Relaxed surfaces of Cd2Pt2O7 (Fd-3m)

Miller indices refer to the conventional cell with roughly a = 10.2 Å. A slab's termination, or an adsorbate's site, needn't be the most stable one. Unless it was free, the lattice is the bulk crystal's, which may come from another functional.

A (111) slab (16 Cd, 56 O and 16 Pt atoms), relaxed in RPBE with the first 44 atoms held:
88
Lattice="7.307 0 0 0 12.6562 0 0 0 26.3123" pbc="T T F"
O 0.339 0.196 10.726
O 3.315 0.196 10.726
O 1.827 2.773 10.726
O 3.992 6.524 10.726
O 6.968 6.524 10.726
O 5.48 9.101 10.726
Pt 0 2.109 11.195
Pt 3.654 2.109 11.195
Cd 1.827 5.273 11.195
Pt 5.48 5.273 11.195
Pt 0 8.437 11.195
Pt 3.654 8.437 11.195
Pt 1.827 11.601 11.195
Cd 5.48 11.601 11.195
O 5.48 1.446 11.665
O 3.992 4.023 11.665
O 6.968 4.023 11.665
O 1.827 7.774 11.665
O 0.339 10.351 11.665
O 3.315 10.351 11.665
O 0.339 1.914 13.156
O 3.315 1.914 13.156
O 5.48 5.664 13.156
O 3.992 8.242 13.156
O 6.968 8.242 13.156
O 1.827 11.993 13.156
O 1.827 5.273 13.433
O 5.48 11.601 13.433
Pt 1.827 1.055 14.178
Cd 5.48 1.055 14.178
Cd 0 4.219 14.178
Cd 3.654 4.219 14.178
Cd 1.827 7.383 14.178
Pt 5.48 7.383 14.178
Cd 0 10.547 14.178
Cd 3.654 10.547 14.178
O 5.48 3.164 14.924
O 1.827 9.492 14.924
O 0.339 0.196 15.201
O 3.315 0.196 15.201
O 1.827 2.773 15.201
O 3.992 6.524 15.201
O 6.968 6.524 15.201
O 5.48 9.101 15.201
O 5.449 1.445 7.19
O 4.039 3.971 7.188
O 3.395 10.398 7.375
O 1.819 1.08 7.504
O 5.5 7.378 7.522
Cd 3.714 12.628 7.979
Cd 7.281 0.222 8.221
Pt 5.348 3.049 8.232
Cd 1.923 3.144 8.197
Cd 3.803 6.135 8.192
Cd 5.397 9.443 8.224
Cd 7.214 6.38 8.349
Pt 1.997 9.608 8.488
O 1.771 5.313 8.714
O 5.608 11.585 8.811
O 3.918 2.188 9.232
O 6.964 2.414 9.221
O 5.52 4.821 9.221
O 3.311 8.436 9.19
O 0.411 8.7 9.221
O 1.717 11.338 9.184
O 0.32 4.408 16.533
O 5.411 0.705 16.739
O 3.37 4.375 16.803
O 1.892 7.026 16.794
O 7.001 10.713 16.764
O 3.926 10.683 16.987
Pt 3.546 0.029 17.142
Cd 5.413 3.113 17.146
Pt 3.769 6.319 17.14
Pt 7.241 0.013 17.229
Pt 1.758 3.212 17.158
Pt 0.068 6.253 17.174
Pt 5.518 9.405 17.16
Cd 1.811 9.485 17.158
O 0.202 1.99 17.528
O 5.527 5.574 17.648
O 1.785 11.98 17.631
O 3.249 1.915 17.678
O 4.076 8.179 17.691
O 7.03 8.22 17.685
O 1.409 4.218 18.973
O 0.784 5.423 18.975
O 6.707 12.373 18.959

A (111) slab (16 Cd, 56 O and 16 Pt atoms), relaxed in RPBE with the first 47 atoms held:
88
Lattice="7.307 0 0 0 12.6562 0 0 0 26.3123" pbc="T T F"
O 5.449 1.445 5.94
O 4.039 3.971 5.938
O 3.395 10.398 6.125
O 1.819 1.08 6.254
O 5.5 7.378 6.272
Cd 3.714 12.628 6.729
Cd 1.923 3.144 6.947
Cd 3.803 6.135 6.942
Cd 7.281 0.222 6.971
Pt 5.348 3.049 6.982
Cd 5.397 9.443 6.974
Cd 7.214 6.38 7.099
Pt 1.997 9.608 7.238
O 1.771 5.313 7.464
O 5.608 11.585 7.561
O 3.311 8.436 7.94
O 1.717 11.338 7.934
O 3.918 2.188 7.982
O 6.964 2.414 7.971
O 5.52 4.821 7.971
O 0.411 8.7 7.971
O 0.339 0.196 9.476
O 3.315 0.196 9.476
O 1.827 2.773 9.476
O 3.992 6.524 9.476
O 6.968 6.524 9.476
O 5.48 9.101 9.476
Pt 0 2.109 9.945
Pt 3.654 2.109 9.945
Cd 1.827 5.273 9.945
Pt 5.48 5.273 9.945
Pt 0 8.437 9.945
Pt 3.654 8.437 9.945
Pt 1.827 11.601 9.945
Cd 5.48 11.601 9.945
O 5.48 1.446 10.415
O 3.992 4.023 10.415
O 6.968 4.023 10.415
O 1.827 7.774 10.415
O 0.339 10.351 10.415
O 3.315 10.351 10.415
O 0.339 1.914 11.906
O 3.315 1.914 11.906
O 5.48 5.664 11.906
O 3.992 8.242 11.906
O 6.968 8.242 11.906
O 1.827 11.993 11.906
O 1.829 5.282 12.212
O 5.487 11.6 12.216
Pt 1.833 1.039 12.948
Cd 5.523 1.051 12.901
Cd 3.637 4.187 12.879
Cd 7.296 4.221 12.869
Cd 1.795 7.401 12.904
Pt 5.48 7.397 12.943
Cd 3.642 10.531 12.855
Cd 0.032 10.584 12.922
O 5.462 3.156 13.544
O 1.843 9.503 13.608
O 3.365 0.15 13.922
O 3.936 6.522 13.905
O 5.457 9.17 13.94
O 0.384 0.192 14.039
O 1.884 2.73 13.988
O 6.97 6.611 14.006
O 0.325 4.413 15.257
O 5.43 0.715 15.498
O 3.374 4.377 15.531
O 1.886 7.041 15.567
O 7.024 10.718 15.563
Cd 5.429 3.127 15.808
O 3.933 10.694 15.755
Pt 3.56 0.037 15.879
Pt 1.766 3.217 15.911
Pt 0.065 6.259 15.936
Pt 3.762 6.323 15.854
Pt 5.524 9.416 15.905
Cd 1.826 9.493 15.874
Pt 7.257 0.027 16.024
O 0.205 2.008 16.296
O 3.266 1.922 16.415
O 5.519 5.57 16.356
O 4.071 8.185 16.398
O 7.024 8.229 16.446
O 1.808 11.997 16.41
O 1.409 4.233 17.711
O 0.748 5.419 17.718
O 6.731 12.405 17.753

A (111) slab (16 Cd, 56 O and 16 Pt atoms), relaxed in RPBE with the first 47 atoms held:
88
Lattice="7.307 0 0 0 12.6562 0 0 0 26.3123" pbc="T T F"
O 1.409 4.218 6.09
O 0.784 5.423 6.087
O 6.707 12.373 6.103
O 3.249 1.915 7.384
O 5.527 5.574 7.415
O 4.076 8.179 7.371
O 7.03 8.22 7.377
O 1.785 11.98 7.432
O 0.202 1.99 7.535
Pt 7.241 0.013 7.833
Pt 3.546 0.029 7.921
Cd 5.413 3.113 7.917
Pt 1.758 3.212 7.905
Pt 0.068 6.253 7.888
Pt 3.769 6.319 7.922
Pt 5.518 9.405 7.902
Cd 1.811 9.485 7.904
O 3.926 10.683 8.075
O 5.411 0.705 8.324
O 3.37 4.375 8.259
O 1.892 7.026 8.269
O 7.001 10.713 8.298
O 0.32 4.408 8.529
O 0.339 0.196 9.862
O 3.315 0.196 9.862
O 1.827 2.773 9.862
O 3.992 6.524 9.862
O 6.968 6.524 9.862
O 5.48 9.101 9.862
O 5.48 3.164 10.138
O 1.827 9.492 10.138
Pt 1.827 1.055 10.884
Cd 5.48 1.055 10.884
Cd 0 4.219 10.884
Cd 3.654 4.219 10.884
Cd 1.827 7.383 10.884
Pt 5.48 7.383 10.884
Cd 0 10.547 10.884
Cd 3.654 10.547 10.884
O 1.827 5.273 11.63
O 5.48 11.601 11.63
O 0.339 1.914 11.906
O 3.315 1.914 11.906
O 5.48 5.664 11.906
O 3.992 8.242 11.906
O 6.968 8.242 11.906
O 1.827 11.993 11.906
O 5.497 1.434 13.407
O 3.998 4.022 13.417
O 7.021 4.057 13.393
O 1.828 7.743 13.394
O 0.298 10.389 13.427
O 3.335 10.352 13.472
Pt 3.667 2.1 13.843
Pt 0.021 2.15 13.866
Cd 1.843 5.28 13.918
Pt 5.506 5.261 13.861
Pt 3.664 8.383 13.867
Pt 0.002 8.452 13.867
Pt 1.808 11.647 13.863
Cd 5.475 11.599 13.929
O 0.314 0.239 14.317
O 3.34 0.178 14.295
O 1.849 2.821 14.326
O 3.978 6.455 14.326
O 7.003 6.522 14.33
O 5.477 9.084 14.375
O 3.944 2.173 15.809
O 6.993 2.437 15.842
O 5.544 4.82 15.835
O 0.42 8.719 15.83
O 3.312 8.394 15.879
O 1.714 11.378 15.884
O 5.641 11.594 16.297
O 1.783 5.321 16.387
Pt 2.011 9.624 16.513
Cd 7.229 6.384 16.722
Pt 5.366 3.052 16.816
Cd 5.403 9.437 16.85
Cd 0 0.237 16.864
Cd 1.952 3.151 16.875
Cd 3.821 6.136 16.889
Cd 3.738 12.636 17.109
O 1.845 1.094 17.575
O 5.521 7.373 17.555
O 3.419 10.406 17.631
O 5.468 1.453 17.868
O 4.053 3.97 17.861

A (111) slab with OH added as an adsorbate (16 Cd, 1 H, 57 O and 16 Pt atoms), relaxed in RPBE with the first 47 atoms held:
90
Lattice="7.307 0 0 0 12.6562 0 0 0 26.3123" pbc="T T F"
O 1.409 4.218 6.09
O 0.784 5.423 6.087
O 6.707 12.373 6.103
O 3.249 1.915 7.384
O 5.527 5.574 7.415
O 4.076 8.179 7.371
O 7.03 8.22 7.377
O 1.785 11.98 7.432
O 0.202 1.99 7.535
Pt 7.241 0.013 7.833
Pt 3.546 0.029 7.921
Cd 5.413 3.113 7.917
Pt 1.758 3.212 7.905
Pt 0.068 6.253 7.888
Pt 3.769 6.319 7.922
Pt 5.518 9.405 7.902
Cd 1.811 9.485 7.904
O 3.926 10.683 8.075
O 5.411 0.705 8.324
O 3.37 4.375 8.259
O 1.892 7.026 8.269
O 7.001 10.713 8.298
O 0.32 4.408 8.529
O 0.339 0.196 9.862
O 3.315 0.196 9.862
O 1.827 2.773 9.862
O 3.992 6.524 9.862
O 6.968 6.524 9.862
O 5.48 9.101 9.862
O 5.48 3.164 10.138
O 1.827 9.492 10.138
Pt 1.827 1.055 10.884
Cd 5.48 1.055 10.884
Cd 0 4.219 10.884
Cd 3.654 4.219 10.884
Cd 1.827 7.383 10.884
Pt 5.48 7.383 10.884
Cd 0 10.547 10.884
Cd 3.654 10.547 10.884
O 1.827 5.273 11.63
O 5.48 11.601 11.63
O 0.339 1.914 11.906
O 3.315 1.914 11.906
O 5.48 5.664 11.906
O 3.992 8.242 11.906
O 6.968 8.242 11.906
O 1.827 11.993 11.906
O 5.483 1.442 13.413
O 4.001 4.015 13.402
O 7.014 4.052 13.395
O 1.827 7.745 13.388
O 0.303 10.376 13.418
O 3.336 10.357 13.487
Pt 0.01 2.141 13.86
Pt 3.655 2.102 13.862
Cd 1.84 5.281 13.919
Pt 5.499 5.259 13.854
Pt 0.002 8.441 13.873
Pt 3.665 8.384 13.865
Pt 1.8 11.648 13.862
Cd 5.473 11.594 13.922
O 0.292 0.226 14.29
O 3.32 0.192 14.32
O 1.839 2.806 14.319
O 3.977 6.458 14.301
O 6.989 6.519 14.342
O 5.479 9.078 14.378
O 3.976 2.243 15.825
O 6.989 2.405 15.814
O 5.522 4.83 15.808
O 0.424 8.714 15.834
O 3.313 8.393 15.877
O 1.684 11.385 15.882
O 1.84 5.331 16.298
O 5.628 11.6 16.284
Pt 2.007 9.629 16.491
Cd 7.205 6.226 16.806
Cd 5.407 9.427 16.839
Cd 7.292 0.245 16.871
Pt 5.42 3.093 16.861
Cd 1.9 3.171 16.933
Cd 3.822 6.142 16.878
Cd 3.739 0.027 17.03
O 5.517 7.366 17.543
O 1.847 1.074 17.558
O 3.42 10.423 17.589
O 5.468 1.454 17.873
O 4.031 3.969 17.868
O 6.914 3.964 17.995
H 6.652 3.865 18.929

A (111) slab with OH added as an adsorbate (16 Cd, 1 H, 57 O and 16 Pt atoms), relaxed in RPBE with the first 47 atoms held:
90
Lattice="7.307 0 0 0 12.6562 0 0 0 26.3123" pbc="T T F"
O 1.409 4.218 6.09
O 0.784 5.423 6.087
O 6.707 12.373 6.103
O 3.249 1.915 7.384
O 5.527 5.574 7.415
O 4.076 8.179 7.371
O 7.03 8.22 7.377
O 1.785 11.98 7.432
O 0.202 1.99 7.535
Pt 7.241 0.013 7.833
Pt 3.546 0.029 7.921
Cd 5.413 3.113 7.917
Pt 1.758 3.212 7.905
Pt 0.068 6.253 7.888
Pt 3.769 6.319 7.922
Pt 5.518 9.405 7.902
Cd 1.811 9.485 7.904
O 3.926 10.683 8.075
O 5.411 0.705 8.324
O 3.37 4.375 8.259
O 1.892 7.026 8.269
O 7.001 10.713 8.298
O 0.32 4.408 8.529
O 0.339 0.196 9.862
O 3.315 0.196 9.862
O 1.827 2.773 9.862
O 3.992 6.524 9.862
O 6.968 6.524 9.862
O 5.48 9.101 9.862
O 5.48 3.164 10.138
O 1.827 9.492 10.138
Pt 1.827 1.055 10.884
Cd 5.48 1.055 10.884
Cd 0 4.219 10.884
Cd 3.654 4.219 10.884
Cd 1.827 7.383 10.884
Pt 5.48 7.383 10.884
Cd 0 10.547 10.884
Cd 3.654 10.547 10.884
O 1.827 5.273 11.63
O 5.48 11.601 11.63
O 0.339 1.914 11.906
O 3.315 1.914 11.906
O 5.48 5.664 11.906
O 3.992 8.242 11.906
O 6.968 8.242 11.906
O 1.827 11.993 11.906
O 5.495 1.427 13.406
O 3.984 4.027 13.431
O 7.004 4.042 13.394
O 1.827 7.757 13.406
O 3.323 10.344 13.421
O 0.308 10.372 13.422
Pt 3.662 2.094 13.841
Pt 0.018 2.132 13.871
Cd 1.836 5.279 13.919
Pt 5.498 5.259 13.866
Pt 0.002 8.447 13.881
Pt 3.653 8.412 13.873
Pt 1.822 11.614 13.854
Cd 5.476 11.601 13.916
O 0.329 0.219 14.33
O 3.343 0.165 14.277
O 1.841 2.811 14.324
O 7.004 6.512 14.323
O 3.98 6.487 14.353
O 5.475 9.088 14.367
O 3.928 2.172 15.805
O 6.987 2.404 15.845
O 5.538 4.802 15.836
O 3.253 8.578 15.832
O 1.703 11.329 15.82
O 0.386 8.683 15.858
O 5.482 11.585 16.236
O 1.764 5.31 16.385
Cd 7.203 6.399 16.711
Pt 1.91 9.632 16.747
Pt 5.366 3.021 16.818
Cd 3.784 6.159 16.842
Cd 7.289 0.072 16.919
Cd 1.927 3.126 16.856
Cd 5.424 9.456 16.899
Cd 3.676 12.62 17.064
O 5.465 7.365 17.538
O 1.834 1.061 17.554
O 3.323 10.35 17.845
O 5.478 1.419 17.852
O 4.057 3.942 17.851
O 0.441 10.447 17.955
H 0.826 10.496 18.849

A (111) slab with OH added as an adsorbate (16 Cd, 1 H, 57 O and 16 Pt atoms), relaxed in RPBE with the first 47 atoms held:
90
Lattice="7.307 0 0 0 12.6562 0 0 0 26.3123" pbc="T T F"
O 5.449 1.445 5.94
O 4.039 3.971 5.938
O 3.395 10.398 6.125
O 1.819 1.08 6.254
O 5.5 7.378 6.272
Cd 3.714 12.628 6.729
Cd 1.923 3.144 6.947
Cd 3.803 6.135 6.942
Cd 7.281 0.222 6.971
Pt 5.348 3.049 6.982
Cd 5.397 9.443 6.974
Cd 7.214 6.38 7.099
Pt 1.997 9.608 7.238
O 1.771 5.313 7.464
O 5.608 11.585 7.561
O 3.311 8.436 7.94
O 1.717 11.338 7.934
O 3.918 2.188 7.982
O 6.964 2.414 7.971
O 5.52 4.821 7.971
O 0.411 8.7 7.971
O 0.339 0.196 9.476
O 3.315 0.196 9.476
O 1.827 2.773 9.476
O 3.992 6.524 9.476
O 6.968 6.524 9.476
O 5.48 9.101 9.476
Pt 0 2.109 9.945
Pt 3.654 2.109 9.945
Cd 1.827 5.273 9.945
Pt 5.48 5.273 9.945
Pt 0 8.437 9.945
Pt 3.654 8.437 9.945
Pt 1.827 11.601 9.945
Cd 5.48 11.601 9.945
O 5.48 1.446 10.415
O 3.992 4.023 10.415
O 6.968 4.023 10.415
O 1.827 7.774 10.415
O 0.339 10.351 10.415
O 3.315 10.351 10.415
O 0.339 1.914 11.906
O 3.315 1.914 11.906
O 5.48 5.664 11.906
O 3.992 8.242 11.906
O 6.968 8.242 11.906
O 1.827 11.993 11.906
O 1.824 5.269 12.214
O 5.487 11.608 12.199
Pt 1.839 1.057 12.943
Cd 5.51 1.059 12.894
Cd 3.63 4.191 12.909
Cd 7.281 4.219 12.87
Cd 1.795 7.379 12.894
Cd 0.013 10.543 12.888
Cd 3.674 10.515 12.887
Pt 5.476 7.381 12.954
O 5.451 3.154 13.565
O 1.844 9.471 13.571
O 3.354 0.163 13.898
O 3.957 6.488 13.919
O 0.347 0.259 13.996
O 1.884 2.73 14.018
O 6.974 6.605 14.021
O 5.441 9.069 14.011
O 0.276 4.379 15.274
O 7.009 10.741 15.311
O 5.406 0.753 15.525
O 3.944 10.766 15.451
O 3.355 4.411 15.567
O 1.89 7.041 15.556
Cd 5.412 3.142 15.841
Cd 1.961 9.497 15.805
Pt 3.529 0.084 15.858
Pt 0.089 6.212 15.949
Pt 3.772 6.388 15.878
Pt 5.501 9.622 15.945
Pt 7.24 12.628 15.923
Pt 1.741 3.206 15.953
O 0.214 1.949 16.418
O 5.524 5.601 16.402
O 1.787 11.966 16.37
O 3.237 1.93 16.487
O 4.024 8.292 16.474
O 7.052 8.26 16.599
H 6.89 8.212 17.56
O 1.402 4.193 17.74
O 0.798 5.421 17.728
O 5.85 10.643 17.724
O 6.551 11.823 17.722

A (111) slab with O2H added as an adsorbate (16 Cd, 1 H, 58 O and 16 Pt atoms), relaxed in RPBE with the first 47 atoms held:
91
Lattice="7.307 0 0 0 12.6562 0 0 0 26.3123" pbc="T T F"
O 1.409 4.218 6.09
O 0.784 5.423 6.087
O 6.707 12.373 6.103
O 3.249 1.915 7.384
O 5.527 5.574 7.415
O 4.076 8.179 7.371
O 7.03 8.22 7.377
O 1.785 11.98 7.432
O 0.202 1.99 7.535
Pt 7.241 0.013 7.833
Pt 3.546 0.029 7.921
Cd 5.413 3.113 7.917
Pt 1.758 3.212 7.905
Pt 0.068 6.253 7.888
Pt 3.769 6.319 7.922
Pt 5.518 9.405 7.902
Cd 1.811 9.485 7.904
O 3.926 10.683 8.075
O 5.411 0.705 8.324
O 3.37 4.375 8.259
O 1.892 7.026 8.269
O 7.001 10.713 8.298
O 0.32 4.408 8.529
O 0.339 0.196 9.862
O 3.315 0.196 9.862
O 1.827 2.773 9.862
O 3.992 6.524 9.862
O 6.968 6.524 9.862
O 5.48 9.101 9.862
O 5.48 3.164 10.138
O 1.827 9.492 10.138
Pt 1.827 1.055 10.884
Cd 5.48 1.055 10.884
Cd 0 4.219 10.884
Cd 3.654 4.219 10.884
Cd 1.827 7.383 10.884
Pt 5.48 7.383 10.884
Cd 0 10.547 10.884
Cd 3.654 10.547 10.884
O 1.827 5.273 11.63
O 5.48 11.601 11.63
O 0.339 1.914 11.906
O 3.315 1.914 11.906
O 5.48 5.664 11.906
O 3.992 8.242 11.906
O 6.968 8.242 11.906
O 1.827 11.993 11.906
O 5.492 1.442 13.417
O 4.002 4.017 13.39
O 7.014 4.052 13.405
O 1.825 7.743 13.391
O 0.303 10.381 13.42
O 3.336 10.357 13.483
Pt 0.018 2.143 13.869
Pt 3.663 2.105 13.85
Cd 1.836 5.278 13.922
Pt 5.495 5.258 13.858
Pt 0 8.445 13.869
Pt 3.663 8.382 13.865
Pt 1.804 11.649 13.864
Cd 5.473 11.594 13.923
O 0.302 0.23 14.3
O 3.325 0.196 14.324
O 1.849 2.809 14.319
O 3.97 6.454 14.305
O 6.989 6.521 14.339
O 5.476 9.08 14.373
O 3.992 2.289 15.801
O 7.034 2.42 15.842
O 5.509 4.835 15.824
O 0.42 8.711 15.833
O 3.308 8.39 15.873
O 1.693 11.377 15.883
O 1.808 5.31 16.338
O 5.627 11.598 16.284
Pt 2.007 9.623 16.5
Cd 7.219 6.302 16.756
Cd 5.403 9.431 16.84
Cd 7.297 0.246 16.878
Cd 1.968 3.146 16.915
Pt 5.431 3.085 16.862
Cd 3.812 6.122 16.894
Cd 3.737 0.004 17.046
O 5.517 7.366 17.53
O 1.863 1.065 17.561
O 3.418 10.41 17.601
O 5.445 1.43 17.849
O 4.059 3.964 17.969
O 6.749 3.94 18.143
H 5.141 4.068 19.123
O 6.143 4.116 19.405

A (111) slab with O2H added as an adsorbate (16 Cd, 1 H, 58 O and 16 Pt atoms), relaxed in RPBE with the first 47 atoms held:
91
Lattice="7.307 0 0 0 12.6562 0 0 0 26.3123" pbc="T T F"
O 5.449 1.445 5.94
O 4.039 3.971 5.938
O 3.395 10.398 6.125
O 1.819 1.08 6.254
O 5.5 7.378 6.272
Cd 3.714 12.628 6.729
Cd 1.923 3.144 6.947
Cd 3.803 6.135 6.942
Cd 7.281 0.222 6.971
Pt 5.348 3.049 6.982
Cd 5.397 9.443 6.974
Cd 7.214 6.38 7.099
Pt 1.997 9.608 7.238
O 1.771 5.313 7.464
O 5.608 11.585 7.561
O 3.311 8.436 7.94
O 1.717 11.338 7.934
O 3.918 2.188 7.982
O 6.964 2.414 7.971
O 5.52 4.821 7.971
O 0.411 8.7 7.971
O 0.339 0.196 9.476
O 3.315 0.196 9.476
O 1.827 2.773 9.476
O 3.992 6.524 9.476
O 6.968 6.524 9.476
O 5.48 9.101 9.476
Pt 0 2.109 9.945
Pt 3.654 2.109 9.945
Cd 1.827 5.273 9.945
Pt 5.48 5.273 9.945
Pt 0 8.437 9.945
Pt 3.654 8.437 9.945
Pt 1.827 11.601 9.945
Cd 5.48 11.601 9.945
O 5.48 1.446 10.415
O 3.992 4.023 10.415
O 6.968 4.023 10.415
O 1.827 7.774 10.415
O 0.339 10.351 10.415
O 3.315 10.351 10.415
O 0.339 1.914 11.906
O 3.315 1.914 11.906
O 5.48 5.664 11.906
O 3.992 8.242 11.906
O 6.968 8.242 11.906
O 1.827 11.993 11.906
O 1.827 5.274 12.213
O 5.475 11.594 12.215
Pt 1.823 1.038 12.947
Cd 5.521 1.046 12.894
Cd 3.633 4.182 12.882
Cd 7.29 4.217 12.872
Cd 1.791 7.397 12.905
Pt 5.478 7.397 12.942
Cd 3.635 10.53 12.855
Cd 0.027 10.586 12.933
O 5.456 3.143 13.549
O 1.841 9.502 13.61
O 3.351 0.146 13.935
O 3.932 6.526 13.897
O 5.446 9.168 13.947
O 0.321 0.183 13.981
O 1.853 2.717 13.995
O 6.964 6.604 14.006
O 0.312 4.4 15.267
O 3.371 4.383 15.484
O 5.441 0.714 15.583
O 1.88 7.032 15.556
O 7.039 10.692 15.589
Cd 5.431 3.128 15.815
Pt 3.757 6.319 15.844
O 3.941 10.696 15.793
Pt 3.569 0.043 15.898
Pt 1.772 3.225 15.916
Pt 0.058 6.25 15.937
Pt 5.529 9.406 15.912
Cd 1.834 9.475 15.879
Pt 7.285 0.019 15.988
O 3.274 1.937 16.425
O 0.242 2 16.43
O 5.51 5.566 16.357
O 4.06 8.181 16.386
O 1.804 12.01 16.395
O 7.021 8.214 16.451
O 1.446 4.26 17.707
O 0.741 5.425 17.718
O 6.683 12.217 17.902
H 0.255 1.876 18.254
O 6.197 0.613 18.646
O 7.287 1.468 19.125
